Relaxed structures: Ti5AlSb2

Films of Ti5AlSb2 with (101) faces were cut to different thicknesses. Each has the bulk's composition, and bare surfaces. The in-plane lattice was held at the bulk's, and all atoms relaxed.

Ti5AlSb2 (I4/mcm), relaxed in PBEsol:
{"group": "I4/mcm", "cell": {"a": 10.385, "c": 5.15}, "sites": [["Al", "4a", 0, 0, 0.25], ["Sb", "8h", 0.1638, 0.3362, 0.5], ["Ti", "4b", 0, 0.5, 0.25], ["Ti", "16k", 0.0756, 0.2188, 0]]}

The (101) surface of Ti5AlSb2 (I4/mcm), 4.6 Å film, relaxed in r2SCAN:
16
Lattice="7.8396 -0.0035 0 -0.862 7.792 0 0 0 16.9172" pbc="T T F"
Sb 4.973 4.828 6.742
Ti 1.203 2.248 6.999
Al 6.573 1.251 7.227
Sb 1.816 7.688 7.185
Ti 7.1 6.472 7.434
Ti 2.26 4.787 7.467
Ti 3.928 2.401 7.699
Ti 7.108 3.728 8.427
Ti 4.274 7.134 8.49
Ti 0.476 0.673 9.218
Ti 4.281 4.391 9.483
Ti 1.282 6.079 9.45
Al 5.671 1.82 9.69
Sb 1.727 3.178 9.732
Ti 3.201 0.826 9.918
Sb 6.409 6.035 10.175

The (101) surface of Ti5AlSb2 (I4/mcm), 4.6 Å film, relaxed in PBEsol:
16
Lattice="7.7811 0.0003 0 -0.8517 7.7344 0 0 0 16.9172" pbc="T T F"
Sb 4.938 4.767 6.79
Ti 1.198 2.265 7.01
Al 6.508 1.253 7.211
Sb 1.806 7.631 7.176
Ti 7.061 6.419 7.413
Ti 2.246 4.774 7.495
Ti 3.875 2.37 7.755
Ti 7.072 3.702 8.442
Ti 4.23 7.086 8.475
Ti 0.498 0.684 9.162
Ti 1.275 6.014 9.422
Ti 4.241 4.369 9.504
Al 5.646 1.801 9.707
Sb 1.715 3.157 9.741
Ti 3.175 0.789 9.908
Sb 6.364 6.021 10.127

The (101) surface of Ti5AlSb2 (I4/mcm), 6.9 Å film, relaxed in r2SCAN:
24
Lattice="7.8396 -0.0035 0 -0.862 7.792 0 0 0 19.2242" pbc="T T F"
Ti 1.161 2.139 6.743
Sb 4.824 4.954 6.877
Al 6.559 1.185 7.209
Ti 2.073 4.847 7.235
Ti 7.073 6.608 7.277
Sb 1.789 7.719 7.547
Ti 4.013 2.398 7.619
Ti 7.169 3.785 8.039
Ti 4.254 7.193 8.76
Sb 1.746 3.149 9.292
Ti 0.374 0.728 9.433
Al 5.73 1.962 9.612
Ti 1.365 5.844 9.612
Ti 4.228 4.295 9.791
Sb 6.484 5.924 9.932
Ti 3.252 1.071 10.464
Ti 7.385 3.592 11.186
Ti 6.352 0.303 11.605
Sb 3.183 6.471 11.677
Ti 2.362 3.809 11.947
Al 4.867 2.7 12.015
Ti 0.296 6.438 11.989
Sb 0.964 1.392 12.347
Ti 5.545 5.232 12.481

The (101) surface of Ti5AlSb2 (I4/mcm), 6.9 Å film, relaxed in PBEsol:
24
Lattice="7.7811 0.0003 0 -0.8517 7.7344 0 0 0 19.2242" pbc="T T F"
Ti 1.168 2.138 6.776
Sb 4.78 4.946 6.947
Al 6.494 1.166 7.205
Ti 2.047 4.81 7.278
Ti -0.707 6.533 7.3
Sb 1.806 7.672 7.571
Ti 3.974 2.397 7.651
Ti 7.113 3.753 8.042
Ti 4.225 7.152 8.812
Sb 1.71 3.116 9.314
Ti 0.362 0.698 9.398
Al 5.696 1.959 9.612
Ti 1.363 5.808 9.612
Ti 4.175 4.253 9.827
Sb 6.431 5.858 9.91
Ti 3.238 1.065 10.412
Ti 7.324 3.564 11.182
Ti 6.32 0.295 11.573
Sb 3.168 6.452 11.653
Ti 2.311 3.829 11.924
Ti 0.297 6.378 11.946
Al 4.82 2.665 12.019
Sb 0.984 1.375 12.277
Ti 5.518 5.213 12.448

The (101) surface of Ti5AlSb2 (I4/mcm), 9.2 Å film, relaxed in r2SCAN:
32
Lattice="7.8396 -0.0035 0 -0.862 7.792 0 0 0 21.5312" pbc="T T F"
Ti 1.195 2.127 6.798
Sb 4.876 4.905 6.858
Al 6.577 1.187 7.184
Ti 2.127 4.761 7.227
Ti 7.083 6.546 7.38
Sb 1.829 7.654 7.421
Ti 4.006 2.348 7.604
Ti 7.182 3.768 8.122
Ti 4.316 7.165 8.667
Ti 0.372 0.706 9.373
Sb 1.736 3.165 9.375
Ti 1.293 5.836 9.503
Al 5.747 1.919 9.603
Ti 4.268 4.246 9.694
Sb 6.44 5.964 10.146
Ti 3.245 1.046 10.279
Ti 7.281 3.564 11.252
Sb 3.225 6.438 11.386
Ti 6.259 0.364 11.837
Al 4.779 2.69 11.928
Ti 0.531 6.569 12.028
Sb 0.951 1.448 12.156
Ti 2.315 3.907 12.158
Ti 5.348 5.236 12.864
Ti 3.344 0.841 13.409
Ti 6.52 2.261 13.927
Sb -0.004 4.751 14.111
Ti 2.581 5.855 14.151
Al 3.95 3.422 14.347
Ti -0.302 7.644 14.305
Ti 1.492 2.486 14.733
Sb 4.788 7.497 14.673

The (101) surface of Ti5AlSb2 (I4/mcm), 9.2 Å film, relaxed in PBEsol:
32
Lattice="7.7811 0.0003 0 -0.8517 7.7344 0 0 0 21.5312" pbc="T T F"
Ti 1.207 2.141 6.859
Sb 4.848 4.895 6.913
Al 6.521 1.178 7.193
Ti 2.122 4.747 7.287
Ti -0.7 6.486 7.418
Sb 1.846 7.615 7.448
Ti 3.966 2.357 7.638
Ti 7.13 3.743 8.147
Ti 4.284 7.12 8.71
Ti 0.377 0.69 9.353
Sb 1.711 3.156 9.422
Ti 1.291 5.821 9.512
Al 5.716 1.913 9.611
Ti 4.228 4.218 9.714
Sb 6.389 5.913 10.142
Ti 3.229 1.039 10.254
Ti 7.221 3.542 11.277
Sb 3.209 6.402 11.389
Ti 6.222 0.363 11.817
Al 4.734 2.668 11.92
Ti 0.526 6.494 12.019
Sb 0.957 1.425 12.109
Ti 2.292 3.89 12.178
Ti 5.314 5.195 12.821
Ti 3.32 0.838 13.385
Ti 6.484 2.223 13.893
Sb -0.029 4.7 14.083
Ti 2.517 5.829 14.113
Ti -0.305 7.568 14.244
Al 3.929 3.403 14.338
Sb 4.751 7.42 14.618
Ti 1.462 2.439 14.672

The (101) surface of Ti5AlSb2 (I4/mcm), 11.5 Å film, relaxed in r2SCAN:
40
Lattice="7.8396 -0.0035 0 -0.862 7.792 0 0 0 23.8381" pbc="T T F"
Ti 1.188 2.141 6.748
Sb 4.866 4.901 6.848
Al 6.588 1.176 7.171
Ti 2.109 4.781 7.204
Ti 7.078 6.57 7.342
Sb 1.813 7.672 7.393
Ti 4.007 2.348 7.581
Ti 7.186 3.769 8.081
Ti 4.295 7.157 8.65
Sb 1.752 3.161 9.343
Ti 0.381 0.735 9.415
Ti 1.346 5.855 9.48
Al 5.73 1.906 9.571
Ti 4.286 4.255 9.72
Sb 6.472 5.955 10.069
Ti 3.232 1.053 10.342
Ti 7.305 3.501 11.141
Sb 3.219 6.455 11.428
Ti 6.295 0.379 11.756
Al 4.813 2.667 11.919
Ti 0.532 6.642 11.919
Ti 2.377 3.889 12.082
Sb 0.914 1.5 12.411
Ti 5.369 5.235 12.697
Ti 3.383 0.918 13.496
Sb 0.061 4.679 13.769
Ti 6.45 2.317 14.118
Al 3.957 3.495 14.268
Ti 2.517 5.841 14.424
Ti -0.339 7.365 14.358
Sb 4.778 7.47 14.495
Ti 1.494 2.646 15.188
Ti 5.649 5.146 15.757
Ti 4.585 1.83 16.257
Sb 2.278 0.236 16.445
Ti 0.605 5.349 16.496
Ti 7.211 0.211 16.634
Al 3.138 4.268 16.667
Sb 7.028 2.964 16.991
Ti 3.826 6.798 17.09

The (101) surface of Ti5AlSb2 (I4/mcm), 11.5 Å film, relaxed in PBEsol:
40
Lattice="7.7811 0.0003 0 -0.8517 7.7344 0 0 0 23.8381" pbc="T T F"
Ti 1.195 2.154 6.824
Sb 4.835 4.9 6.915
Al 6.524 1.167 7.19
Ti 2.109 4.765 7.288
Ti -0.706 6.505 7.394
Sb 1.825 7.635 7.454
Ti 3.957 2.366 7.617
Ti 7.125 3.741 8.124
Ti 4.257 7.113 8.709
Ti 0.359 0.72 9.412
Sb 1.723 3.142 9.4
Ti 1.331 5.832 9.516
Al 5.677 1.9 9.584
Ti 4.235 4.23 9.747
Sb 6.41 5.903 10.079
Ti 3.199 1.03 10.333
Ti 7.232 3.479 11.159
Sb 3.193 6.418 11.463
Ti 6.256 0.371 11.736
Al 4.761 2.63 11.919
Ti 0.516 6.577 11.919
Ti 2.353 3.868 12.102
Sb 0.917 1.485 12.375
Ti 5.334 5.179 12.679
Ti 3.342 0.902 13.505
Sb 0.052 4.627 13.759
Ti 6.409 2.282 14.091
Al 3.935 3.46 14.254
Ti -0.313 7.305 14.322
Ti 2.493 5.779 14.427
Sb 4.751 7.4 14.438
Ti 1.491 2.619 15.129
Ti 5.607 5.101 15.715
Ti 4.587 1.802 16.221
Sb 2.277 0.259 16.385
Ti 0.579 5.354 16.444
Ti 7.174 0.227 16.55
Al 3.114 4.222 16.648
Sb 7.01 2.952 16.923
Ti 3.827 6.767 17.014
